Relaxed structures from a DFT study of the aqueous cleavage of the Zr-O bond of Zr(OH)2F-OZr(OH)3 (a cluster model of ZrO2) by HF; 3 further explicit waters

They can include metastable forms and fragments. Learned potentials proposed many of the starting structures.

The reactants' complex (2 F, 12 H, 9 O and 2 Zr atoms, singlet), relaxed in B3LYP-D4 in a continuum of water:
25
pbc="F F F"
O -1.152 -1.059 2.58
Zr -1.167 0.572 1.415
O 0.593 1.33 2.037
O -2.716 1.554 2.155
O -0.836 -0.617 -0.281
Zr 1.12 -1.608 -0.712
O 1.008 -2.232 1.162
O 0.867 -0.397 -2.648
F 3.026 -2.054 -1.088
F 0.767 2.005 -1.877
O 0.288 -3.105 -1.728
O 1.957 0.463 -0.165
O -1.147 2.149 -0.24
H -1.54 -1.304 3.43
H 0.968 1.072 2.893
H -3.572 1.771 1.758
H 0.304 -2.005 1.806
H 0.162 -0.678 -3.252
H -1.324 -0.386 -1.088
H 0.086 -3.213 -2.667
H 0.755 0.596 -2.489
H 1.627 1.167 -0.792
H 1.637 0.77 0.723
H -1.314 3.075 -0.007
H -0.395 2.135 -0.924

The products' complex (2 F, 12 H, 9 O and 2 Zr atoms, singlet), relaxed in B3LYP-D4 in a continuum of water:
25
pbc="F F F"
O -1.028 3.016 2.138
Zr -0.488 2.229 0.438
O 1.356 1.535 1.001
O -0.683 3.858 -0.728
O -1.933 0.782 0.329
Zr 0.819 -2.538 -0.354
O 0.073 -3.736 -1.751
O 1.133 -1.049 1.314
F 0.287 -3.61 1.272
F 2.658 -3.3 -0.312
O 1.479 -0.932 -1.499
O -1.222 -1.587 -0.41
O 0.191 1.28 -1.514
H -1.301 3.386 2.983
H 1.804 1.93 1.765
H -1.062 4.68 -0.385
H -0.788 -3.917 -2.15
H 1.252 -0.051 1.201
H -2.643 0.768 0.988
H 2.417 -0.69 -1.518
H 0.744 -1.201 2.188
H -1.499 -0.657 -0.101
H -1.84 -1.857 -1.105
H 0.695 0.386 -1.524
H -0.42 1.275 -2.266

An intermediate (2 F, 12 H, 9 O and 2 Zr atoms, singlet), relaxed in B3LYP-D4 in a continuum of water:
25
pbc="F F F"
O 0.747 1.735 1.071
Zr 1.123 -0.251 1.43
O 2.859 -0.25 0.33
O 1.7 -1.323 3.031
O 0.159 -1.241 0.053
Zr -0.379 -0.869 -1.84
O 1.909 -0.628 -2.098
O -2.372 -0.8 -1.469
F -0.356 -0.043 -3.69
F -0.253 -2.724 -2.549
O -0.279 1.378 -1.33
O -0.855 -0.02 2.6
O -2.862 0.412 0.925
H 0.218 2.278 1.673
H 2.261 -0.024 -2.768
H 1.488 -1.162 3.961
H 3.679 0.228 0.516
H -3.051 -0.574 -2.121
H -2.697 -0.02 0.045
H 0.137 1.956 -1.987
H 0.092 1.639 -0.431
H -1.104 -0.766 3.166
H -1.637 0.151 1.991
H 2.397 -0.442 -1.236
H -2.923 1.36 0.731

An intermediate (2 F, 12 H, 9 O and 2 Zr atoms, singlet), relaxed in B3LYP-D4 in a continuum of water:
25
pbc="F F F"
O 0.146 1.027 -2.079
Zr -0.017 -0.893 -1.415
O 1.332 -1.725 -2.637
O -0.237 -2.915 -0.239
O -0.981 -0.119 0.379
Zr -0.729 1.517 1.793
O -0.232 2.717 -0.137
O 1.298 1.058 1.737
F -2.61 2.14 1.401
F -0.338 3.252 2.726
O -1.257 0.411 3.375
O 1.715 -0.796 0.039
O -1.691 -1.491 -2.304
H -0.079 2.124 -0.942
H 2.28 -1.899 -2.562
H 0.521 -3.19 0.302
H -0.879 3.386 -0.408
H 2.006 1.716 1.785
H -1.739 -0.672 0.626
H -0.73 -0.215 3.889
H 0.789 1.304 -2.748
H 2.609 -0.764 -0.334
H 1.636 -0.048 0.738
H -0.501 -3.699 -0.748
H -2.312 -2.227 -2.236

An intermediate (2 F, 12 H, 9 O and 2 Zr atoms, singlet), relaxed in B3LYP-D4 in a continuum of water:
25
pbc="F F F"
O -2.163 0.1 0.035
Zr -1.058 -1.844 0.065
O -1.721 -2.195 1.907
O -0.253 -0.834 -1.773
O 0.479 -0.252 1.207
Zr 1.364 1.936 0.303
O 2.06 3.698 -0.291
O -0.625 2.065 -0.34
F 0.81 2.482 2.169
F 3.03 1.122 1.116
O 1.711 0.715 -1.353
O -2.382 -2.905 -0.965
O 0.605 -2.945 0.008
H -2.725 0.277 0.805
H -1.672 -1.75 2.763
H -0.892 -0.344 -2.313
H 2.503 3.924 -1.121
H -1.082 2.916 -0.273
H 1.265 -0.776 1.444
H 2.534 0.209 -1.42
H -1.574 0.944 -0.117
H -2.233 -3.46 -1.744
H 0.057 -0.037 2.059
H 0.561 -0.209 -1.644
H 1.402 -2.838 -0.528
